Relaxed structures: Fm-3m CsF(100) on R-3c GaBO3(10-11)

5 cells of CsF(100) on 4 of GaBO3(10-11), with [031] along [1-210]; the film is strained by +4.1% and −2.8% in the plane and +0.0% along its normal. The learned potential PET-MAD placed the film on the substrate, for up to three pairs of terminations. DFT then relaxed up to 6 Å on each side of the interface, with the rest of the substrate held and the rest of the film rigid, and the same atoms of each slab alone.

The interface (36 B, 35 Cs, 35 F, 36 Ga and 108 O atoms), relaxed in r2SCAN+rVV10:
250
Lattice="9.1434 0 0 0 9.7914 0 0 0 51.2" pbc="T T F"
O 2.99 3.424 6.705
O 7.562 3.424 6.705
O 0.84 0.982 7.128
O 5.412 0.982 7.128
Ga 4.534 2.602 7.228
Ga 9.106 2.602 7.228
O 3.332 9.538 7.569
O 7.904 9.538 7.569
O 0.968 4.112 7.735
O 5.54 4.112 7.735
B 0.04 0.026 7.83
B 4.612 0.026 7.83
B 2.361 4.017 7.752
B 6.932 4.017 7.752
O 1.503 6.586 8.602
O 6.074 6.586 8.602
Ga 2.28 0.593 8.835
Ga 6.852 0.593 8.835
O 3.749 1.945 8.835
O 8.321 1.945 8.835
O 3.03 4.423 8.905
O 7.602 4.423 8.905
Ga 0.042 5.532 8.948
Ga 4.614 5.532 8.948
O 0.716 9.318 8.953
O 5.287 9.318 8.953
B 2.199 7 9.673
B 6.771 7 9.673
O 3.595 7.067 9.651
O 8.166 7.067 9.651
O 1.344 2.194 9.78
O 5.916 2.194 9.78
B 4.551 2.178 9.903
B 9.123 2.178 9.903
O 2.991 9.693 10.54
O 7.562 9.693 10.54
O 0.691 4.735 10.573
O 5.263 4.735 10.573
Ga 4.563 8.487 10.653
Ga 9.135 8.487 10.653
Ga 2.292 3.618 10.753
Ga 6.863 3.618 10.753
O 1.575 7.346 10.889
O 6.146 7.346 10.889
O 3.888 2.499 11.047
O 8.459 2.499 11.047
O 0.914 0.218 11.666
B 2.287 0.205 11.697
O 5.486 0.218 11.666
B 6.859 0.205 11.697
B 0.003 5.096 11.715
O 3.2 5.128 11.651
B 4.575 5.096 11.715
O 7.772 5.128 11.651
O 1.597 2.863 12.457
O 6.169 2.863 12.457
O 3.883 7.759 12.457
O 8.455 7.759 12.457
Ga 0 1.694 12.653
Ga 4.572 1.694 12.653
Ga 2.286 6.59 12.653
Ga 6.858 6.59 12.653
O 2.975 0.525 12.849
O 7.546 0.525 12.849
O 0.689 5.42 12.849
O 5.261 5.42 12.849
B 2.286 3.185 13.607
O 3.664 3.185 13.607
B 6.858 3.185 13.607
O 8.235 3.185 13.607
B 0 8.08 13.607
O 1.378 8.08 13.607
B 4.572 8.08 13.607
O 5.949 8.08 13.607
O 0.689 0.949 14.364
O 5.261 0.949 14.364
O 2.975 5.844 14.364
O 7.546 5.844 14.364
Ga 0 4.675 14.56
Ga 4.572 4.675 14.56
Ga 2.286 9.571 14.56
Ga 6.858 9.571 14.56
O 1.597 3.506 14.756
O 6.169 3.506 14.756
O 3.883 8.402 14.756
O 8.455 8.402 14.756
B 0 1.27 15.513
O 3.194 1.27 15.513
B 4.572 1.27 15.513
O 7.766 1.27 15.513
O 0.908 6.166 15.513
B 2.286 6.166 15.513
O 5.48 6.166 15.513
B 6.858 6.166 15.513
O 3.883 3.93 16.27
O 8.455 3.93 16.27
O 1.597 8.826 16.27
O 6.169 8.826 16.27
Ga 2.286 2.761 16.466
Ga 6.858 2.761 16.466
Ga 0 7.657 16.466
Ga 4.572 7.657 16.466
O 0.689 1.592 16.662
O 5.261 1.592 16.662
O 2.975 6.488 16.662
O 7.546 6.488 16.662
B 0 4.252 17.419
O 1.378 4.252 17.419
B 4.572 4.252 17.419
O 5.949 4.252 17.419
B 2.286 9.148 17.419
O 3.664 9.148 17.419
B 6.858 9.148 17.419
O 8.235 9.148 17.419
O 2.975 2.016 18.177
O 7.546 2.016 18.177
O 0.689 6.912 18.177
O 5.261 6.912 18.177
Ga 0 0.847 18.372
Ga 4.572 0.847 18.372
Ga 2.286 5.743 18.372
Ga 6.858 5.743 18.372
O 3.883 4.574 18.568
O 8.455 4.574 18.568
O 1.597 9.469 18.568
O 6.169 9.469 18.568
O 0.907 2.319 19.345
O 5.481 2.32 19.338
B 6.853 2.349 19.299
B 2.279 2.35 19.297
B 0.004 7.236 19.331
O 3.201 7.225 19.347
B 4.576 7.235 19.331
O 7.772 7.226 19.344
O 1.601 4.951 20.006
O 6.17 4.952 20.005
O 3.856 0.114 20.134
O 8.424 0.123 20.135
Ga 0.014 3.829 20.272
Ga 4.581 3.827 20.263
Ga 2.278 8.744 20.349
Ga 6.843 8.753 20.34
O 2.971 2.71 20.429
O 7.548 2.709 20.433
O 0.71 7.545 20.48
O 5.279 7.545 20.482
B 6.839 5.244 21.16
B 2.271 5.254 21.163
B 9.05 0.444 21.347
O 8.211 5.245 21.251
O 3.646 5.251 21.254
O 1.299 0.385 21.379
B 4.482 0.443 21.351
O 5.877 0.389 21.381
Ga 2.318 1.927 22.026
Ga 6.902 1.94 22.043
O 5.272 2.999 22.015
O 3.025 7.945 22.002
O 7.598 7.954 21.971
O 0.686 3.011 22.064
Ga 0.022 6.799 22.192
Ga 4.575 6.817 22.187
O 1.511 5.5 22.255
O 6.066 5.489 22.254
O 3.77 0.835 22.429
O 8.346 0.835 22.438
B 2.366 7.448 23.123
B 6.954 7.426 23.078
O 3.201 3.279 23.218
B 4.602 3.377 23.178
B 0.025 3.452 23.221
O 7.768 3.329 23.287
O 5.69 7.697 23.443
O 1.096 7.752 23.431
O 7.828 6.519 23.738
O 3.2 6.512 23.796
Ga 2.342 4.797 23.979
Ga 6.819 4.87 23.964
O 5.226 3.906 24.241
O 0.647 4.049 24.255
Cs 8.391 9.338 25.347
F 2.819 4.622 25.763
F 6.9 5.219 25.788
Cs 2.719 1.254 26.149
Cs 4.509 7.223 26.366
F 5.488 0.038 26.621
F 0.003 1.885 26.72
Cs 6.452 2.597 26.735
Cs 0.428 5.831 26.691
F 1.758 8.365 26.652
F 2.733 1.309 29.411
Cs 3.463 4.148 29.443
Cs 5.392 0.092 29.497
Cs 9.068 2.06 29.505
F 6.245 3.177 29.539
F 0.734 5.128 29.497
F 4.413 6.972 29.477
Cs 1.736 8.228 29.485
Cs 7.128 6.062 29.606
F 8.081 8.849 29.594
F 5.359 0.205 32.469
Cs 2.616 1.184 32.469
F 9.016 2.163 32.469
Cs 6.273 3.142 32.469
F 3.53 4.121 32.469
Cs 0.787 5.1 32.469
F 7.187 6.08 32.469
Cs 4.444 7.059 32.469
F 1.701 8.038 32.469
Cs 8.102 9.017 32.469
Cs 5.359 0.205 35.446
F 2.616 1.184 35.446
Cs 9.016 2.163 35.446
F 6.273 3.142 35.446
Cs 3.53 4.121 35.446
F 0.787 5.1 35.446
Cs 7.187 6.08 35.446
F 4.444 7.059 35.446
Cs 1.701 8.038 35.446
F 8.102 9.017 35.446
F 5.359 0.205 38.422
Cs 2.616 1.184 38.422
F 9.016 2.163 38.422
Cs 6.273 3.142 38.422
F 3.53 4.121 38.422
Cs 0.787 5.1 38.422
F 7.187 6.08 38.422
Cs 4.444 7.059 38.422
F 1.701 8.038 38.422
Cs 8.102 9.017 38.422
Cs 5.367 0.213 41.405
Cs 9.025 2.171 41.405
Cs 3.538 4.13 41.405
Cs 7.196 6.088 41.405
Cs 1.71 8.046 41.405
F 2.612 1.182 41.464
F 6.269 3.14 41.464
F 0.783 5.099 41.464
F 4.441 7.057 41.464
F 8.098 9.015 41.464
F 5.354 0.201 44.302
F 9.011 2.159 44.302
F 3.525 4.118 44.302
F 7.183 6.076 44.302
F 1.696 8.034 44.302
Cs 2.615 1.183 44.408
Cs 6.272 3.141 44.408
Cs 0.786 5.099 44.408
Cs 4.443 7.057 44.408
Cs 8.101 9.016 44.408

The strained slab of Fm-3m CsF(100) alone (35 Cs and 35 F atoms), relaxed in r2SCAN+rVV10:
70
Lattice="9.1434 0 0 0 9.7914 0 0 0 32" pbc="T T F"
Cs 2.614 1.192 7.031
Cs 6.264 3.153 7.04
Cs 0.783 5.109 7.028
Cs 4.439 7.068 7.034
Cs 8.098 9.013 7.019
F 5.354 0.214 7.141
F 9.014 2.181 7.143
F 3.522 4.133 7.135
F 7.176 6.086 7.139
F 1.691 8.056 7.139
F 2.607 1.189 9.983
F 6.258 3.147 9.991
Cs 3.524 4.122 10.048
F 0.777 5.105 9.977
F 4.439 7.059 9.983
F 8.091 9.018 9.973
Cs 5.358 0.21 10.052
Cs 9.008 2.164 10.05
Cs 7.185 6.084 10.056
Cs 1.702 8.043 10.056
F 5.361 0.208 13.042
Cs 2.618 1.187 13.042
F 9.018 2.166 13.042
Cs 6.275 3.145 13.042
F 3.532 4.124 13.042
Cs 0.789 5.103 13.042
F 7.189 6.082 13.042
Cs 4.447 7.062 13.042
F 1.703 8.041 13.042
Cs 8.104 9.02 13.042
Cs 5.361 0.208 16.018
F 2.618 1.187 16.018
Cs 9.018 2.166 16.018
F 6.275 3.145 16.018
Cs 3.532 4.124 16.018
F 0.789 5.103 16.018
Cs 7.189 6.082 16.018
F 4.447 7.062 16.018
Cs 1.703 8.041 16.018
F 8.104 9.02 16.018
F 5.361 0.208 18.995
Cs 2.618 1.187 18.995
F 9.018 2.166 18.995
Cs 6.275 3.145 18.995
F 3.532 4.124 18.995
Cs 0.789 5.103 18.995
F 7.189 6.082 18.995
Cs 4.447 7.062 18.995
F 1.703 8.041 18.995
Cs 8.104 9.02 18.995
Cs 5.369 0.216 21.978
F 2.614 1.185 22.037
Cs 9.027 2.174 21.978
F 6.271 3.143 22.037
Cs 3.541 4.133 21.978
F 0.785 5.102 22.037
Cs 7.198 6.091 21.978
F 4.443 7.06 22.037
Cs 1.712 8.049 21.978
F 8.1 9.018 22.037
F 5.356 0.204 24.874
F 9.014 2.162 24.874
F 3.527 4.121 24.874
F 7.185 6.079 24.874
F 1.699 8.037 24.874
Cs 2.617 1.186 24.981
Cs 6.274 3.144 24.981
Cs 0.788 5.102 24.981
Cs 4.445 7.061 24.981
Cs 8.103 9.019 24.981
